Relaxed structures: amorphous Co65B24Nb6Al5

A learned potential made each cell by melting and quenching, and DFT then relaxed it at 0 K.

A cell of the glass, with its volume free (5 Al, 24 B, 65 Co and 6 Nb atoms), relaxed in r2SCAN:
100
Lattice="10.0183 0 0 0 10.0183 0 0 0 10.0183" pbc="T T T"
Co 5.163 2.532 0.156
Co 4.193 4.601 0.321
B 6.855 6.926 0.326
B 0.592 7.756 0.528
Co 5.114 8.253 0.515
Co 2.296 8.951 0.456
Co 1.882 1.786 0.749
Co 7.7 8.995 0.667
Co 0.565 5.753 0.791
Co 3.08 6.637 0.793
Co 7.403 2.742 0.866
B 5.269 6.156 0.877
Co 5.989 0.596 1.408
B 3.922 1.249 1.36
Co 8.307 5.151 1.369
Co 0.171 9.523 1.444
Co 9.945 3.183 1.644
Co 2.211 4.209 1.58
B 4.146 9.623 1.633
Co 6.082 4.433 2.064
Co 6.374 7.011 2.313
Nb 8.933 7.456 2.336
B 0.513 1.297 2.361
B 5.569 8.824 2.44
Co 8.465 1.143 2.485
Co 2.395 0.317 2.593
Co 1.374 7.717 2.602
B 6.557 2.085 2.653
B 1.74 2.56 2.719
Nb 4.098 2.959 2.738
B 2.191 5.892 2.651
Co 3.658 8.042 2.653
Co 4.189 5.606 2.778
Co 8.058 3.446 3.111
Co 0.321 5.178 3.098
B 7.6 5.506 3.209
Co 7.292 9.323 3.408
Nb 4.922 0.47 3.888
B 5.887 5.787 3.897
Co 0.193 9.85 3.907
Co 0.251 2.71 4.074
Co 2.34 4.132 4.147
B 7.307 1.45 4.201
Co 5.992 2.959 4.385
B 8.984 4.56 4.436
Co 2.682 6.559 4.474
Co 7.496 7.09 4.493
Co 5.02 7.617 4.453
Co 2.407 1.617 4.598
Co 0.134 7.135 4.7
B 8.78 8.575 4.711
Nb 2.331 8.964 4.925
Co 7.129 4.791 5.047
Co 4.57 5.017 5.326
Co 8.422 0.325 5.5
Co 8.442 2.796 5.479
B 8.696 5.904 5.61
Co 0.426 4.787 5.693
Co 4.19 2.551 5.778
B 2.535 5.191 5.934
Al 6.476 8.801 6.007
Co 6.392 1.225 6.139
Co 4.276 9.901 6.141
Al 0.467 1.287 6.226
Co 0.239 8.938 6.419
Co 2.048 3.3 6.521
Co 6.433 3.422 6.744
Co 1.574 6.854 6.654
Al 3.944 7.335 6.677
Co 8.428 7.56 6.722
Al 6.379 6.12 6.937
B 9.812 6.19 7.017
B 9.895 3.323 7.069
Co 2.69 1.156 7.22
Co 8.403 4.738 7.281
Co 8.324 2.124 7.694
Co 8.307 9.759 7.808
Co 4.936 1.676 7.874
Co 3.144 5.302 7.87
Co 2.366 9.004 7.855
Co 4.95 9.077 8.134
Co 5.014 4.108 8.164
Co 0.766 4.814 8.212
Co 0.784 2.277 8.497
Co 6.872 8.129 8.625
B 6.826 2.889 8.822
Al 2.978 2.982 8.909
Co 4.986 6.529 8.866
Co 0.185 9.023 8.943
Co 1.667 7.001 8.971
B 1.685 0.546 9.066
Co 6.685 0.735 9.147
B 3.564 7.958 9.12
Nb 8.908 6.638 9.185
Co 8.963 3.797 9.433
Co 3.831 0.451 9.582
Co 6.701 4.871 9.632
B 2.189 5.087 9.691
Nb 9.268 1.18 9.986
B 0.984 3.651 9.993

A cell of the glass, with its volume free (5 Al, 24 B, 65 Co and 6 Nb atoms), relaxed in r2SCAN:
100
Lattice="9.9986 0 0 0 9.9986 0 0 0 9.9986" pbc="T T T"
Co 7.126 5.893 0.019
B 9.625 3.134 0.254
Co 7.629 3.454 0.285
Co 5.536 1.833 0.395
Co 9.707 5.09 0.374
Co 5.241 4.376 0.494
B 0.271 8.371 0.516
Co 0.983 1.405 0.593
B 7.547 1.464 0.701
Co 1.545 6.799 0.733
Co 2.251 9.11 0.651
Co 4.907 9.549 0.657
Nb 4.32 6.979 0.883
Al 6.925 8.362 1.216
Co 8.893 9.793 1.176
Co 3.426 2.788 1.264
Co 8.886 7.006 1.596
B 2.756 0.793 1.719
B 6.847 4.725 1.662
Al 1.133 3.579 1.766
Co 8.926 2.139 2.093
B 3.62 9.234 2.092
Co 3.044 5.075 2.169
Co 6.366 2.872 2.301
B 5.212 4.969 2.351
Co 6.902 0.551 2.476
Co 0.547 8.324 2.517
Co 8.577 4.463 2.582
Co 6.84 6.428 2.595
Co 0.748 0.583 2.654
Co 4.548 1.066 2.694
Al 0.658 5.897 2.819
Co 2.774 7.464 2.782
Co 5.196 8.445 2.945
B 8.831 0.467 3.306
Co 2.312 2.113 3.382
Co 8.054 8.448 3.498
Co 4.236 3.59 3.579
Co 4.671 6.267 3.655
Co 6.415 4.522 4.044
Co 0.361 3.825 4.091
B 5.843 2.355 4.157
B 9.957 9.347 4.221
Nb 2.564 9.494 4.195
B 6.259 7.286 4.313
Co 7.982 2.62 4.361
Co 0.657 7.324 4.711
Al 5.87 9.808 4.677
Co 0.238 1.562 4.752
Nb 2.707 5.701 4.805
Co 4.147 1.637 4.946
Nb 8.376 5.922 4.879
Co 8.278 0.215 5.276
Co 2.358 3.293 5.343
B 9.021 8.311 5.38
Co 4.321 8.008 5.673
B 9.18 3.733 5.768
Co 5.676 5.967 5.828
Co 7.176 8.019 5.87
Co 6.355 1.694 6.005
Co 0.603 5.218 6.119
Co 0.705 9.238 6.124
B 4.057 9.973 6.056
Co 2.259 1.087 6.223
Co 7.191 4.052 6.311
Nb 4.766 3.734 6.373
B 0.182 1.04 6.69
Co 2.077 7.19 6.715
B 2.627 9.102 6.661
Co 8.553 2.074 6.78
B 3.908 6.281 6.792
Co 0.758 2.97 6.962
Co 9.419 7.205 7.038
Co 5.737 9.462 7.213
B 5.424 7.384 7.255
B 7.336 0.636 7.38
Co 4.339 1.418 7.403
Co 2.694 4.718 7.407
B 2.67 2.574 7.622
Co 7.245 6.237 7.628
Co 9.002 9.63 7.685
B 7.428 8.358 7.826
Nb 8.833 4.295 8.181
Co 1.375 0.725 8.321
Co 6.544 2.41 8.281
B 6.392 4.445 8.504
Co 4.837 5.738 8.457
Al 1.016 5.957 8.533
Co 3.691 8.65 8.456
Co 1.117 8.38 8.561
Co 4.127 3.309 8.829
B 5.098 0.365 8.881
Co 5.956 7.852 9.097
Co 8.963 1.601 9.166
Co 1.444 3.273 9.225
Co 7.079 0.011 9.303
Co 8.653 7.753 9.339
B 9.904 9.77 9.478
Co 3.26 1.156 9.584
Co 2.868 4.989 9.897

A cell of the glass, with its volume free (5 Al, 24 B, 65 Co and 6 Nb atoms), relaxed in r2SCAN:
100
Lattice="10.0231 0 0 0 10.0231 0 0 0 10.0231" pbc="T T T"
Co 0.161 2.504 0.148
Co 2.141 7.119 0.111
B 6.543 3.2 0.289
B 3.005 5.322 0.322
B 5.924 6.412 0.387
Co 8.225 6.644 0.392
Co 3.955 9.187 0.372
Co 4.884 4.385 0.462
Co 8.176 9.094 0.528
B 1.916 9.112 0.562
Nb 4.333 1.825 0.829
Co 8.32 3.951 0.928
Co 0.212 0.191 1.287
B 1.617 3.396 1.264
Co 5.836 8.146 1.316
B 3.223 3.893 1.4
B 1.119 1.813 1.834
Co 6.698 5.336 1.822
Al 3.784 6.868 1.799
Al 6.625 0.342 1.936
Nb 0.692 7.754 2.029
Co 8.658 1.825 2.141
Co 1.925 5.331 2.135
Co 2.458 0.248 2.197
Co 9.346 5.691 2.228
Co 6.421 2.801 2.258
Co 0.165 3.574 2.692
Al 7.805 7.522 2.694
B 8.125 3.863 2.913
Co 4.379 4.665 2.893
Co 8.862 9.559 3.14
Co 4.656 1.069 3.209
Nb 2.674 2.692 3.358
Co 5.635 6.85 3.382
Co 3.959 8.692 3.368
Co 0.292 1.303 3.651
B 5.031 2.964 3.698
B 0.755 5.586 3.727
B 7.748 1.035 3.857
Co 6.544 4.505 4.042
Co 2.176 7.231 4.117
B 2.927 0.325 4.221
B 3.951 6.232 4.246
Co 9.628 7.25 4.206
Co 6.57 9.408 4.256
Co 8.87 4.964 4.46
Co 0.954 9.25 4.464
Co 2.498 4.896 4.627
Co 8.51 2.679 4.664
B 8.335 8.565 4.815
Co 6.23 1.963 4.869
B 4.68 9.933 4.92
Co 0.745 3.407 5.084
Co 7.317 6.788 5.121
B 5.43 5.861 5.262
Co 4.553 3.95 5.36
Co 5.052 7.961 5.424
Co 8.847 0.357 5.595
Co 1.48 1.246 5.594
Co 3.853 1.603 5.628
B 2.69 3.212 5.844
Co 0.739 5.964 5.776
Co 2.989 9.167 5.919
B 1.379 7.897 5.992
B 8.823 5.985 6.151
Nb 6.906 4.314 6.513
Co 9.371 7.949 6.522
Nb 3.31 6.558 6.592
Co 5.762 0.412 6.7
B 5.303 2.526 6.658
Al 7.056 8.466 6.713
Co 9.473 4.109 6.817
Co 7.617 1.884 7.003
Co 1.851 4.49 7.193
Co 5.785 6.397 7.224
Co 0.822 9.647 7.252
Co 2.04 2.16 7.53
Co 9.794 1.672 7.744
Co 4.786 8.588 7.828
Co 4.419 4.341 7.92
Co 1.039 6.901 7.937
Al 3.931 0.93 8.139
Co 8.446 6.045 8.052
Co 8.291 9.793 8.197
B 0.595 3.382 8.412
Co 2.601 8.678 8.447
Co 5.87 2.536 8.581
B 8.641 7.88 8.607
Co 8.362 3.522 8.7
B 2.607 5.581 8.682
Co 6.619 7.754 9.024
Co 6.615 5.049 9.12
Co 4.362 6.593 9.227
Co 6.041 0.105 9.368
B 9.672 0.563 9.448
Co 2.518 3.515 9.435
Co 0.264 8.614 9.442
Co 1.923 0.839 9.601
Nb 0.392 5.238 9.819
Co 7.832 1.571 9.922

A cell of the glass, with its volume free (5 Al, 24 B, 65 Co and 6 Nb atoms), relaxed in r2SCAN:
100
Lattice="10.0085 0 0 0 10.0085 0 0 0 10.0085" pbc="T T T"
B 9.019 0.428 0.008
Co 8.896 2.374 0.049
B 6.796 2.611 0.025
Co 0.319 4.257 0.109
Co 5.297 4.011 0.154
Co 3.255 8.8 0.17
B 8.895 5.68 0.29
Co 1.097 9.895 0.38
B 3.443 2.615 0.718
Co 7.152 0.588 0.796
Co 0.529 6.766 0.836
Co 7.691 4.326 1.053
Co 9.053 8.877 1.194
Co 3.102 6.548 1.342
B 1.768 8.201 1.429
B 4.686 7.787 1.463
Co 2.812 0.836 1.57
Co 5.652 6.039 1.564
Co 7.911 6.869 1.642
B 1.756 5.155 1.729
Co 5.021 9.75 1.682
B 9.42 3.246 1.807
Co 1.522 3.146 1.856
Co 0.065 1.273 1.983
Co 5.167 2.11 2.014
Co 3.808 4.196 2.047
B 7.05 8.938 1.962
Co 9.763 5.154 2.449
B 8.339 0.294 2.47
Co 7.75 2.247 2.458
B 3.219 2.415 2.707
B 9.622 7.292 2.685
Co 3.21 8.596 2.783
Co 6.133 4.104 2.881
B 8.276 4.051 2.995
Co 1.476 6.776 3.033
Co 0.779 9.27 2.97
Co 5.728 8.022 3.332
Co 6.55 0.397 3.469
Co 8.299 8.549 3.487
Al 4.415 5.715 3.674
Co 4.174 0.541 3.818
B 6.147 2.367 3.817
Co 2.12 4.374 3.785
Co 1.844 1.459 3.89
Nb 7.333 5.998 4.014
Al 0.072 3.157 4.167
Co 8.941 0.989 4.353
Co 4.184 2.934 4.362
Co 9.597 6.789 4.635
Co 7.778 3.359 4.744
B 4.146 8.572 4.656
B 1.289 5.855 4.842
Co 2.858 7.09 4.817
Co 2.182 9.23 5.009
B 7.558 9.672 5.03
Co 9.9 8.91 5.249
Co 5.654 4.304 5.519
Co 5.164 6.814 5.606
Co 7.397 7.812 5.602
Co 5.608 9.282 5.635
Co 2.173 2.904 5.914
Co 3.116 5.078 5.892
Co 3.499 0.987 6.039
Nb 6.381 1.592 5.958
B 1.048 4.549 5.957
Co 0.942 0.868 6.119
Co 9.147 5.177 6.277
B 4.231 3.085 6.432
B 7.309 3.784 6.644
Co 8.588 0.088 6.702
Co 1.222 6.736 6.678
Co 6.98 5.75 6.876
Nb 9.377 2.711 6.979
B 1.067 9.047 7.01
Al 8.973 7.592 7.21
Nb 3.506 8.186 7.199
B 6.782 9.628 7.442
Co 5.966 7.844 7.597
B 1.585 2.057 7.669
Co 4.907 0.392 7.763
Nb 4.5 5.212 7.753
Co 5.793 3.058 7.906
Co 1.559 4.265 7.875
Co 2.448 0.253 8.315
Co 3.453 2.597 8.254
Co 0.052 0.66 8.378
Co 7.422 1.325 8.475
Co 9.762 5.797 8.495
Co 7.861 4.047 8.61
Co 0.669 8.268 8.803
Co 8.113 9.004 8.914
Al 2.16 6.457 9.013
Nb 6.902 6.284 9.297
Co 4.52 6.815 9.519
Al 5.755 8.982 9.602
Co 1.506 2.193 9.7
B 8.972 7.358 9.683
Co 4.919 1.405 9.829
Co 2.836 4.377 9.963
